Relaxed structures from a DFT study of CH on Se's site in free-standing monolayer InSe

They can include metastable forms and reference structures, such as a clean host or a free molecule. Learned potentials proposed many of the starting structures, and made any amorphous part.

A slab (CHIn72Se71, charge +1), relaxed in HSE06:
145
Lattice="24.2335 0 0 -12.1167 20.9868 0 0 0 21" pbc="T T F"
Se -0.172 2.232 7.436
Se 4.178 2.242 7.495
Se -2.052 5.824 7.525
Se 6.087 5.847 7.523
Se 2.012 5.995 7.498
Se -10.12 19.795 7.525
Se 6.055 19.818 7.548
Se 8.084 2.333 7.564
Se 12.119 2.329 7.559
Se 16.149 2.328 7.556
Se 20.194 2.336 7.558
Se 10.108 5.831 7.564
Se 14.135 5.827 7.565
Se 18.161 5.827 7.556
Se -4.051 9.328 7.564
Se -0.013 9.334 7.554
Se 4.042 9.333 7.568
Se 8.083 9.338 7.566
Se 12.117 9.329 7.569
Se 16.149 9.326 7.568
Se -6.066 12.822 7.566
Se -2.026 12.828 7.555
Se 2.015 12.821 7.559
Se 6.057 12.829 7.563
Se 10.094 12.826 7.568
Se 14.131 12.821 7.568
Se -8.084 16.312 7.564
Se -4.04 16.315 7.554
Se -0.004 16.32 7.558
Se 4.034 16.32 7.558
Se 8.071 16.319 7.559
Se 12.107 16.313 7.559
Se -6.06 19.805 7.551
Se -2.025 19.818 7.556
Se 2.015 19.817 7.556
Se 10.101 19.817 7.56
In 1.984 3.477 7.688
In 10.121 3.5 8.819
In 14.14 3.495 8.82
In 18.163 3.492 8.812
In 6.127 3.558 8.814
In -0.119 7.031 8.82
In 4.126 7.025 8.817
In 8.116 7.018 8.816
In 12.131 7.001 8.825
In 16.149 6.996 8.822
In 20.163 7 8.812
In -2.042 10.509 8.814
In 2.007 10.502 8.815
In 6.072 10.514 8.823
In 10.109 10.503 8.827
In 14.136 10.494 8.828
In 18.161 10.494 8.825
In -4.047 13.987 8.818
In -0.007 13.991 8.814
In 4.035 13.995 8.816
In 8.077 13.996 8.824
In 12.114 13.986 8.825
In 16.149 13.979 8.825
In -6.057 17.461 8.813
In -2.023 17.483 8.812
In 2.016 17.487 8.813
In 6.052 17.491 8.812
In 10.086 17.481 8.815
In 14.124 17.46 8.813
In -8.107 20.866 8.818
In -4.038 20.972 8.811
In 0.001 20.981 8.813
In 4.038 20.98 8.81
In 8.069 20.982 8.812
In 22.137 3.547 8.883
In 12.121 20.896 8.884
In 10.109 3.498 11.619
In 14.147 3.493 11.621
In 18.202 3.49 11.611
In 6.081 3.551 11.608
In -0.084 7.005 11.616
In 4.097 6.988 11.611
In 8.109 7.014 11.621
In 12.132 6.999 11.625
In 16.158 6.992 11.623
In 20.193 6.962 11.616
In -2.039 10.498 11.615
In 2.007 10.495 11.611
In 6.065 10.504 11.623
In 10.108 10.505 11.627
In 14.138 10.495 11.629
In 18.17 10.486 11.626
In -4.047 13.987 11.618
In -0.007 13.989 11.614
In 4.035 13.993 11.616
In 8.079 14.004 11.625
In 12.115 13.995 11.625
In 16.147 13.99 11.626
In -6.064 17.47 11.613
In -2.025 17.484 11.613
In 2.017 17.487 11.613
In 6.055 17.492 11.613
In 10.104 17.517 11.614
In 14.107 17.505 11.618
In -8.112 20.909 11.614
In -4.044 20.976 11.607
In -0.001 20.982 11.612
In 4.04 20.983 11.611
In 8.072 20.984 11.61
In -0.015 0.22 11.674
In -1.838 3.374 11.673
C -0.122 2.261 12.492
In 1.718 3.325 12.553
Se 4.061 2.296 12.841
Se 20.238 2.333 12.839
Se 1.999 5.867 12.845
Se 10.12 19.86 12.84
Se 8.055 2.334 12.852
Se 12.116 2.327 12.871
Se 16.172 2.328 12.864
Se -2.017 5.77 12.864
Se 6.078 5.84 12.896
Se 10.102 5.827 12.875
Se 14.14 5.823 12.878
Se 18.177 5.818 12.873
Se -4.037 9.303 12.863
Se -0.01 9.32 12.863
Se 4.029 9.306 12.855
Se 8.079 9.332 12.877
Se 12.117 9.327 12.883
Se 16.155 9.321 12.882
Se -6.063 12.823 12.875
Se -2.025 12.821 12.872
Se 2.015 12.815 12.868
Se 6.054 12.827 12.875
Se 10.094 12.832 12.881
Se 14.131 12.827 12.883
Se -8.097 16.338 12.863
Se -4.045 16.321 12.871
Se -0.006 16.32 12.866
Se 4.036 16.321 12.868
Se 8.083 16.34 12.867
Se 12.108 16.331 12.876
Se -6.069 19.817 12.861
Se -2.03 19.822 12.864
Se 2.016 19.82 12.866
Se 6.057 19.82 12.869
Se -10.146 19.853 12.865
H -0.338 2.139 13.564

A slab (CHIn72Se71, net moment 1 μB), relaxed in HSE06:
145
Lattice="24.2335 0 0 -12.1167 20.9868 0 0 0 21" pbc="T T F"
Se -2.037 5.825 7.548
Se -10.109 19.807 7.549
Se -0.057 2.299 7.597
Se 8.086 2.328 7.584
Se 12.118 2.331 7.596
Se 16.149 2.33 7.589
Se 20.185 2.33 7.554
Se 6.072 5.837 7.568
Se 10.102 5.829 7.601
Se 14.135 5.829 7.597
Se 18.169 5.827 7.589
Se -4.044 9.327 7.597
Se -0.007 9.341 7.571
Se 4.04 9.337 7.584
Se 8.079 9.331 7.601
Se 12.117 9.327 7.601
Se 16.153 9.326 7.598
Se -6.063 12.822 7.597
Se -2.024 12.828 7.591
Se 2.017 12.823 7.595
Se 6.058 12.826 7.596
Se 10.096 12.825 7.597
Se 14.134 12.823 7.598
Se -8.081 16.319 7.597
Se -4.039 16.317 7.59
Se -0.003 16.321 7.592
Se 4.034 16.32 7.589
Se 8.073 16.318 7.589
Se 12.111 16.319 7.589
Se -6.05 19.808 7.571
Se -2.022 19.819 7.595
Se 2.015 19.818 7.589
Se 6.053 19.818 7.579
Se 10.091 19.813 7.554
Se 4.062 2.309 7.665
Se 2.011 5.862 7.665
In 1.97 3.469 8.708
In 20.2 0.003 8.824
In 6.105 3.524 8.846
In 18.183 3.485 8.834
In -0.081 7.026 8.842
In 4.086 7.022 8.847
In 8.087 7 8.848
In 16.158 6.992 8.85
In 20.195 6.984 8.837
In -2.026 10.498 8.843
In 2.01 10.491 8.843
In -4.044 13.988 8.848
In -0.005 13.991 8.847
In 4.037 13.994 8.847
In 12.115 13.995 8.85
In -6.057 17.481 8.843
In -2.022 17.485 8.846
In 2.018 17.488 8.845
In 6.056 17.492 8.839
In 10.091 17.501 8.835
In 14.127 17.495 8.838
In -8.092 20.902 8.842
In -4.045 20.98 8.843
In 0.001 20.984 8.846
In 4.041 20.983 8.839
In 10.104 3.494 8.851
In 14.141 3.496 8.85
In 22.15 3.52 8.888
In 12.124 6.997 8.854
In 6.059 10.501 8.851
In 10.102 10.499 8.854
In 14.138 10.494 8.854
In 18.172 10.492 8.853
In 8.079 13.995 8.851
In 16.153 13.989 8.853
In 12.104 20.92 8.888
In 12.119 -0.002 11.645
In 16.162 0 11.638
In 20.206 0.006 11.628
In 6.077 3.527 11.634
In 14.152 3.494 11.649
In 18.223 3.484 11.635
In -4.013 6.951 11.64
In -0.067 7.011 11.633
In 4.074 6.996 11.635
In 8.086 7 11.65
In 16.167 6.989 11.648
In -2.023 10.491 11.644
In 2.012 10.486 11.643
In -4.043 13.988 11.647
In -0.004 13.989 11.646
In 4.039 13.994 11.645
In 8.083 14.006 11.649
In 12.117 14.004 11.648
In -10.123 17.534 11.64
In -6.062 17.487 11.644
In -2.023 17.486 11.646
In 2.021 17.489 11.644
In 6.061 17.494 11.638
In 10.11 17.537 11.635
In -8.098 20.921 11.633
In -4.048 20.983 11.642
In -0.017 0.218 11.673
In -1.839 3.373 11.672
In 10.099 3.493 11.652
In 12.126 6.996 11.653
In -6.054 10.485 11.652
In 6.055 10.496 11.652
In 10.102 10.501 11.653
In 14.141 10.496 11.654
In -8.083 13.999 11.652
In 1.762 3.349 11.829
C -0.059 2.297 12.354
Se 4 2.33 12.769
Se 1.999 5.797 12.77
Se 8.065 2.33 12.9
Se 12.121 2.33 12.899
Se 16.179 2.332 12.886
Se 20.242 2.328 12.876
Se -2.005 5.77 12.891
Se 6.065 5.833 12.919
Se 10.099 5.828 12.901
Se 14.143 5.827 12.904
Se 18.186 5.817 12.892
Se -4.03 9.301 12.885
Se -0.003 9.326 12.905
Se 4.031 9.317 12.901
Se 8.077 9.33 12.901
Se 12.118 9.328 12.906
Se 16.158 9.322 12.904
Se -6.061 12.823 12.901
Se -2.023 12.822 12.899
Se 2.019 12.819 12.893
Se 6.059 12.829 12.899
Se 10.098 12.832 12.904
Se 14.133 12.83 12.904
Se -8.096 16.343 12.885
Se -4.043 16.322 12.899
Se -0.001 16.322 12.898
Se 4.041 16.324 12.896
Se 8.09 16.343 12.886
Se 12.111 16.338 12.892
Se -6.06 19.818 12.905
Se -2.025 19.823 12.893
Se 2.022 19.822 12.896
Se 6.064 19.824 12.885
Se -10.141 19.863 12.891
Se 10.118 19.864 12.877
H -0.025 2.317 13.452

A slab (CHIn72Se71, charge -1), relaxed in r2SCAN+rVV10:
145
Lattice="24.0428 0 0 -12.0214 20.8217 0 0 0 21" pbc="T T F"
Se 0 2.313 7.496
Se 3.994 2.318 7.526
Se 8.01 2.317 7.545
Se 12.022 2.318 7.55
Se 16.034 2.317 7.545
Se 20.051 2.318 7.524
Se -1.999 5.769 7.525
Se 2 5.771 7.524
Se 6.007 5.781 7.543
Se 18.036 5.781 7.543
Se -4.007 9.249 7.544
Se 4.008 9.248 7.545
Se 0 9.25 7.536
Se -6.014 12.722 7.549
Se -2.004 12.723 7.542
Se 2.005 12.723 7.542
Se 6.015 12.722 7.549
Se -8.018 16.196 7.544
Se -4.008 16.195 7.543
Se 0.001 16.195 7.543
Se 4.009 16.194 7.542
Se 8.02 16.196 7.544
Se 12.021 16.198 7.542
Se -10.028 19.673 7.525
Se -6.013 19.667 7.534
Se -2.004 19.666 7.542
Se 2.004 19.666 7.542
Se 6.013 19.667 7.536
Se 10.027 19.673 7.523
Se 10.016 5.784 7.551
Se 14.027 5.784 7.551
Se 8.014 9.252 7.551
Se 12.022 9.253 7.553
Se 16.029 9.252 7.551
Se 10.02 12.725 7.55
Se 14.024 12.725 7.551
In 3.987 0.01 8.807
In 8.003 0.001 8.813
In 12.022 0 8.816
In 16.039 0.001 8.813
In 20.056 0.012 8.805
In 5.98 3.458 8.814
In 10.01 3.467 8.823
In 14.035 3.467 8.823
In 18.065 3.458 8.813
In -3.98 6.919 8.811
In 0 6.918 8.808
In 3.982 6.919 8.813
In 8.002 6.933 8.823
In 12.022 6.937 8.826
In 16.041 6.933 8.823
In -6.004 10.405 8.823
In -1.999 10.402 8.813
In 2 10.401 8.813
In 6.005 10.405 8.823
In 10.016 10.412 8.825
In 14.028 10.412 8.825
In -8.015 13.89 8.823
In -4.007 13.881 8.816
In 0.001 13.878 8.816
In 4.008 13.881 8.816
In 8.017 13.89 8.823
In 12.022 13.895 8.822
In -10.023 17.383 8.812
In -6.017 17.36 8.813
In -2.005 17.353 8.816
In 2.007 17.353 8.815
In 6.018 17.359 8.812
In 10.024 17.384 8.813
In -0.002 0.028 8.863
In -1.977 3.455 8.865
In 1.978 3.457 8.863
In 3.984 0.015 11.596
In 8.001 0.002 11.598
In 12.022 0 11.6
In 16.042 0.003 11.597
In 20.061 0.015 11.595
In 5.951 3.458 11.599
In 10.004 3.465 11.607
In 14.041 3.466 11.607
In 18.094 3.457 11.598
In -3.967 6.895 11.596
In 0.001 6.91 11.598
In 3.967 6.894 11.597
In 7.997 6.931 11.607
In 12.022 6.936 11.61
In 16.046 6.931 11.607
In -5.999 10.4 11.607
In -1.999 10.398 11.598
In 2 10.398 11.598
In 6 10.4 11.607
In 10.015 10.413 11.609
In 14.029 10.413 11.609
In -8.017 13.896 11.607
In -4.007 13.881 11.601
In 0.001 13.877 11.601
In 4.008 13.881 11.6
In 8.019 13.897 11.607
In 12.022 13.9 11.606
In -10.036 17.408 11.597
In -6.02 17.362 11.597
In -2.007 17.354 11.6
In 2.008 17.354 11.6
In 6.021 17.361 11.597
In 10.038 17.41 11.598
In 0.001 0.268 11.654
In -1.77 3.335 11.656
In 1.771 3.336 11.652
C 0.002 2.313 12.408
Se 3.953 2.318 12.861
Se 7.991 2.316 12.867
Se 12.023 2.315 12.874
Se 16.054 2.317 12.867
Se 20.09 2.317 12.863
Se -1.982 5.735 12.86
Se 1.982 5.735 12.862
Se 5.997 5.776 12.874
Se 10.013 5.783 12.879
Se 14.03 5.783 12.88
Se 18.047 5.776 12.873
Se -3.998 9.231 12.867
Se 0 9.245 12.868
Se 3.999 9.231 12.867
Se 8.012 9.25 12.879
Se 12.022 9.254 12.881
Se 16.032 9.25 12.879
Se -6.011 12.723 12.874
Se -2.004 12.72 12.872
Se 2.005 12.719 12.872
Se 6.013 12.724 12.873
Se 10.02 12.729 12.879
Se 14.024 12.729 12.879
Se -8.029 16.213 12.867
Se -4.012 16.196 12.871
Se 0.001 16.195 12.872
Se 4.013 16.196 12.872
Se 8.03 16.214 12.867
Se 12.022 16.21 12.874
Se -10.048 19.708 12.859
Se -6.018 19.669 12.87
Se -2.007 19.668 12.872
Se 2.008 19.668 12.872
Se 6.02 19.67 12.867
Se 10.048 19.709 12.861
H 0.004 2.314 13.504

A slab (CHIn72Se71, charge -1), relaxed in HSE06:
145
Lattice="24.2335 0 0 -12.1167 20.9868 0 0 0 21" pbc="T T F"
Se 0.001 2.333 7.502
Se 4.027 2.335 7.544
Se 20.208 2.336 7.539
Se -2.016 5.816 7.54
Se 2.016 5.818 7.541
Se -10.106 19.831 7.54
Se 6.06 19.823 7.548
Se 10.107 19.832 7.536
Se 8.073 2.335 7.569
Se 12.116 2.335 7.569
Se 16.16 2.335 7.562
Se 6.054 5.826 7.566
Se 10.095 5.829 7.572
Se 14.137 5.83 7.569
Se 18.18 5.827 7.56
Se -4.039 9.322 7.563
Se 0 9.325 7.552
Se 4.039 9.321 7.565
Se 8.077 9.325 7.57
Se 12.117 9.327 7.571
Se 16.156 9.326 7.568
Se -6.06 12.824 7.566
Se -2.021 12.825 7.559
Se 2.02 12.824 7.558
Se 6.06 12.823 7.564
Se 10.098 12.825 7.565
Se 14.136 12.826 7.566
Se -8.082 16.326 7.563
Se -4.04 16.323 7.561
Se -0.001 16.323 7.561
Se 4.039 16.323 7.556
Se 8.082 16.326 7.558
Se 12.117 16.329 7.556
Se -6.06 19.823 7.556
Se -2.02 19.822 7.563
Se 2.019 19.822 7.559
In 4.019 0.011 8.805
In 8.067 0 8.815
In 12.117 -0.001 8.815
In 16.166 0 8.807
In 20.214 0.011 8.798
In 6.026 3.485 8.815
In 10.09 3.494 8.823
In 14.145 3.494 8.82
In 18.208 3.485 8.808
In -4.011 6.973 8.808
In -0.001 6.973 8.802
In 4.011 6.974 8.812
In 8.064 6.988 8.821
In 12.117 6.992 8.823
In 16.169 6.988 8.817
In -6.051 10.488 8.818
In -2.014 10.484 8.809
In 2.014 10.485 8.809
In 6.051 10.489 8.819
In 10.094 10.495 8.821
In 14.139 10.495 8.82
In -8.079 14 8.817
In -4.039 13.991 8.814
In 0 13.988 8.811
In 4.038 13.992 8.81
In 8.078 14.001 8.814
In 12.116 14.007 8.814
In -10.103 17.523 8.807
In -6.064 17.498 8.812
In -2.022 17.49 8.814
In 2.022 17.491 8.81
In 6.064 17.498 8.804
In 10.102 17.524 8.803
In 0 0.034 8.854
In -1.99 3.481 8.856
In 1.991 3.482 8.856
In 4.014 0.015 11.609
In 8.064 0.002 11.614
In 12.116 0.001 11.614
In 16.168 0.003 11.606
In 20.22 0.015 11.602
In 5.994 3.484 11.614
In 10.082 3.493 11.622
In 14.151 3.493 11.618
In 18.239 3.484 11.607
In -3.995 6.947 11.607
In 3.995 6.946 11.612
In 0 6.966 11.606
In 8.06 6.985 11.62
In 12.116 6.991 11.622
In 16.173 6.985 11.616
In -6.046 10.483 11.616
In -2.015 10.481 11.608
In 2.015 10.48 11.608
In 6.046 10.482 11.617
In 10.093 10.495 11.619
In 14.14 10.495 11.619
In -8.081 14.006 11.616
In -4.039 13.991 11.612
In 0 13.987 11.611
In 4.039 13.991 11.609
In 8.081 14.006 11.612
In 12.117 14.01 11.612
In -6.067 17.5 11.611
In -2.023 17.491 11.613
In 2.023 17.491 11.61
In 6.067 17.499 11.603
In -10.117 17.551 11.606
In 10.118 17.551 11.602
In 0 0.281 11.662
In -1.777 3.358 11.664
In 1.776 3.357 11.663
C -0.001 2.333 12.403
Se 20.252 2.334 12.848
Se -1.994 5.778 12.849
Se 8.093 16.343 12.849
Se -10.13 19.868 12.848
Se 10.129 19.868 12.844
Se 3.979 2.335 12.852
Se 8.052 2.335 12.86
Se 12.117 2.333 12.866
Se 16.181 2.335 12.854
Se 1.993 5.776 12.851
Se 6.043 5.821 12.866
Se 10.092 5.829 12.872
Se 14.142 5.828 12.869
Se 18.19 5.821 12.861
Se -4.029 9.304 12.854
Se 0 9.317 12.858
Se 4.029 9.304 12.855
Se 8.074 9.324 12.869
Se 12.117 9.328 12.87
Se 16.16 9.323 12.867
Se -6.06 12.824 12.862
Se -2.02 12.82 12.861
Se 2.021 12.821 12.86
Se 6.06 12.825 12.86
Se 10.099 12.831 12.865
Se 14.134 12.831 12.866
Se -8.094 16.343 12.854
Se -4.043 16.324 12.863
Se 0.001 16.323 12.861
Se 4.044 16.325 12.858
Se 12.116 16.34 12.857
Se -6.068 19.826 12.862
Se -2.023 19.824 12.865
Se 2.024 19.823 12.861
Se 6.067 19.825 12.853
H 0.001 2.334 13.498

A slab (CHIn72Se71, charge -2, net moment 1 μB), relaxed in r2SCAN+rVV10:
145
Lattice="24.0428 0 0 -12.0214 20.8217 0 0 0 21" pbc="T T F"
Se -0.007 2.309 7.498
Se 3.986 2.314 7.523
Se 8.002 2.314 7.544
Se 12.016 2.314 7.544
Se 16.029 2.315 7.541
Se 20.046 2.315 7.519
Se -2.004 5.765 7.523
Se 1.994 5.765 7.522
Se 6 5.777 7.54
Se 10.01 5.781 7.546
Se 14.021 5.781 7.544
Se 18.033 5.776 7.541
Se -4.013 9.243 7.543
Se -0.006 9.244 7.533
Se 4.001 9.242 7.544
Se 8.008 9.248 7.546
Se 16.024 9.249 7.545
Se 12.016 9.25 7.547
Se -6.02 12.718 7.543
Se -2.011 12.718 7.539
Se 1.999 12.718 7.539
Se 6.008 12.719 7.544
Se 10.014 12.722 7.544
Se 14.018 12.722 7.545
Se -8.026 16.195 7.543
Se -4.016 16.191 7.539
Se -0.006 16.191 7.539
Se 4.003 16.191 7.536
Se 8.016 16.194 7.541
Se 12.016 16.198 7.541
Se -10.034 19.673 7.523
Se -6.022 19.665 7.533
Se -2.011 19.663 7.539
Se 1.999 19.662 7.536
Se 6.013 19.666 7.536
Se 10.024 19.672 7.519
In 3.982 0.009 8.808
In 20.054 0.011 8.804
In 5.973 3.455 8.813
In 10.005 3.464 8.819
In 14.027 3.465 8.818
In 18.059 3.453 8.811
In -3.986 6.915 8.812
In -0.005 6.913 8.807
In 3.976 6.914 8.813
In 7.996 6.93 8.819
In 12.016 6.934 8.82
In 16.035 6.93 8.817
In -2.004 10.397 8.811
In 1.993 10.397 8.811
In 5.999 10.402 8.819
In 10.01 10.409 8.82
In 14.022 10.409 8.82
In 18.033 10.402 8.819
In -4.014 13.877 8.813
In -0.006 13.874 8.812
In 4.002 13.878 8.813
In 8.011 13.885 8.818
In 12.016 13.892 8.817
In 16.022 13.885 8.819
In -2.012 17.349 8.812
In 2.001 17.349 8.811
In -10.029 17.382 8.812
In -6.022 17.357 8.811
In 6.011 17.355 8.808
In 10.017 17.382 8.811
In -4.024 20.818 8.811
In -0.004 20.818 8.813
In 4.011 20.819 8.808
In -0.006 0.022 8.861
In -1.987 3.453 8.862
In 1.973 3.453 8.862
In 3.977 0.012 11.6
In 7.995 -0.001 11.599
In 16.035 0 11.596
In 20.059 0.013 11.597
In 5.941 3.455 11.601
In 9.997 3.462 11.607
In 14.034 3.463 11.606
In 18.09 3.452 11.599
In -3.969 6.888 11.6
In -0.004 6.908 11.6
In 3.959 6.887 11.601
In 7.992 6.927 11.606
In 12.016 6.932 11.608
In 16.039 6.927 11.604
In -2.005 10.393 11.599
In 1.994 10.394 11.599
In 5.994 10.396 11.607
In 10.008 10.409 11.608
In 14.023 10.409 11.608
In 18.038 10.396 11.606
In -4.014 13.877 11.601
In -0.005 13.873 11.601
In 4.003 13.878 11.601
In 8.013 13.892 11.606
In 12.015 13.896 11.604
In 16.019 13.892 11.606
In -10.044 17.409 11.6
In -6.026 17.359 11.599
In -2.013 17.35 11.601
In 2.002 17.35 11.6
In 6.014 17.357 11.596
In 10.031 17.409 11.599
In -0.005 20.819 11.601
In -0.006 0.265 11.653
In -1.777 3.332 11.654
In 1.764 3.332 11.653
C -0.006 2.309 12.405
Se 3.944 2.316 12.866
Se 7.983 2.314 12.867
Se 12.016 2.312 12.874
Se 16.048 2.314 12.866
Se 20.087 2.315 12.866
Se -1.984 5.728 12.865
Se 1.974 5.727 12.866
Se 5.991 5.772 12.877
Se 10.007 5.779 12.879
Se 14.025 5.779 12.879
Se 18.041 5.771 12.873
Se -4.004 9.226 12.867
Se -0.005 9.239 12.872
Se 3.992 9.225 12.867
Se 8.005 9.246 12.88
Se 16.027 9.246 12.879
Se 12.016 9.25 12.88
Se -6.018 12.719 12.875
Se -2.01 12.715 12.873
Se 2 12.715 12.873
Se 6.007 12.72 12.874
Se 10.014 12.726 12.879
Se 14.017 12.726 12.879
Se -8.037 16.211 12.867
Se -4.019 16.193 12.873
Se -0.005 16.191 12.872
Se 4.007 16.193 12.873
Se 8.025 16.211 12.866
Se 12.015 16.208 12.873
Se -10.056 19.709 12.865
Se -6.026 19.667 12.873
Se -2.013 19.666 12.872
Se 2.003 19.665 12.873
Se 6.016 19.668 12.865
Se 10.045 19.708 12.866
H -0.007 2.309 13.502

A slab (CHIn72Se71, charge +1, net moment 2 μB), relaxed in HSE06:
145
Lattice="24.2335 0 0 -12.1167 20.9868 0 0 0 21" pbc="T T F"
Se 8.095 2.325 7.609
Se 12.115 2.33 7.626
Se 16.135 2.325 7.613
Se 6.078 5.841 7.601
Se 10.101 5.829 7.63
Se 14.128 5.829 7.632
Se 18.151 5.84 7.605
Se -4.046 9.344 7.623
Se 4.041 9.346 7.619
Se 8.079 9.334 7.632
Se 12.114 9.329 7.631
Se 16.15 9.334 7.634
Se -0.003 9.363 7.592
Se -6.063 12.827 7.629
Se -2.023 12.831 7.629
Se 2.018 12.831 7.629
Se 6.058 12.828 7.628
Se 10.094 12.824 7.628
Se 14.134 12.824 7.628
Se -8.075 16.314 7.624
Se -4.035 16.317 7.621
Se -0.002 16.323 7.625
Se 4.03 16.317 7.623
Se 8.069 16.314 7.626
Se 12.114 16.31 7.62
Se -10.102 19.793 7.569
Se -6.045 19.805 7.598
Se -2.02 19.818 7.626
Se 2.016 19.818 7.628
Se 6.04 19.805 7.602
Se 10.095 19.794 7.573
Se -0.003 2.276 7.702
Se 4.072 2.307 7.711
Se 20.156 2.306 7.717
Se -2.032 5.869 7.689
Se 2.026 5.87 7.687
In 2.037 3.508 8.781
In 22.193 3.507 8.786
In 6.131 3.529 8.875
In 10.105 3.497 8.883
In 14.123 3.498 8.886
In 18.098 3.529 8.88
In 4.107 7.038 8.88
In 8.095 7.008 8.882
In 12.114 7.003 8.888
In 16.133 7.008 8.884
In 20.122 7.037 8.883
In -0.003 7.089 8.893
In -2.024 10.509 8.881
In 2.02 10.509 8.88
In 6.066 10.508 8.887
In 10.101 10.5 8.888
In 14.127 10.5 8.889
In 18.162 10.507 8.889
In -4.046 13.993 8.885
In -0.003 13.998 8.884
In 4.04 13.993 8.885
In 8.079 13.987 8.887
In 12.114 13.984 8.884
In 16.149 13.987 8.887
In -6.052 17.477 8.874
In -2.021 17.485 8.881
In 2.016 17.485 8.883
In 6.047 17.476 8.877
In 10.093 17.473 8.868
In 14.135 17.474 8.867
In 12.115 20.833 8.934
In -8.082 20.885 8.871
In 8.075 20.884 8.877
In -4.04 20.979 8.874
In -0.002 20.984 8.882
In 4.035 20.978 8.878
In -0.002 0.166 11.703
In 6.098 3.532 11.665
In 10.096 3.497 11.686
In 14.131 3.497 11.687
In 18.132 3.531 11.671
In 4.089 7.006 11.672
In 8.09 7.006 11.685
In 12.113 7.002 11.687
In 16.137 7.007 11.687
In 20.141 7.004 11.676
In -0.002 7.06 11.671
In -2.022 10.5 11.684
In 2.018 10.5 11.684
In 6.06 10.5 11.689
In 10.099 10.503 11.689
In 14.128 10.503 11.689
In 18.167 10.502 11.691
In -4.046 13.993 11.684
In -0.003 13.995 11.684
In 4.041 13.993 11.684
In 8.083 13.998 11.687
In 12.114 13.995 11.684
In 16.146 13.998 11.687
In -6.058 17.482 11.676
In -2.023 17.486 11.681
In 2.018 17.486 11.683
In 6.053 17.481 11.679
In 10.114 17.517 11.673
In 14.115 17.517 11.672
In -8.086 20.902 11.663
In 8.082 20.903 11.668
In -4.044 20.982 11.674
In -0.003 20.985 11.68
In 4.039 20.982 11.678
In -1.812 3.361 11.842
In 1.81 3.361 11.832
C 0 2.27 12.331
Se 4.011 2.322 12.784
Se 20.219 2.323 12.791
Se -2.013 5.791 12.821
Se 2.01 5.791 12.816
Se 8.068 2.327 12.938
Se 12.113 2.33 12.938
Se 16.16 2.328 12.94
Se 10.096 5.828 12.939
Se 14.131 5.828 12.94
Se -4.036 9.32 12.938
Se 4.031 9.319 12.938
Se 8.077 9.331 12.941
Se 12.114 9.33 12.944
Se 16.151 9.332 12.942
Se -6.064 12.83 12.942
Se -2.024 12.824 12.935
Se 2.019 12.824 12.935
Se 6.059 12.829 12.941
Se 10.097 12.831 12.944
Se 14.131 12.832 12.944
Se -8.093 16.342 12.921
Se -4.042 16.323 12.937
Se -0.003 16.324 12.938
Se 4.037 16.322 12.939
Se 8.089 16.342 12.923
Se 12.115 16.332 12.929
Se -6.056 19.814 12.94
Se -2.026 19.822 12.93
Se 2.02 19.823 12.932
Se 6.051 19.814 12.943
Se -10.132 19.853 12.928
Se 10.129 19.852 12.93
Se 6.068 5.833 12.953
Se 18.159 5.834 12.956
Se -0.002 9.343 12.963
H 0.006 2.291 13.431
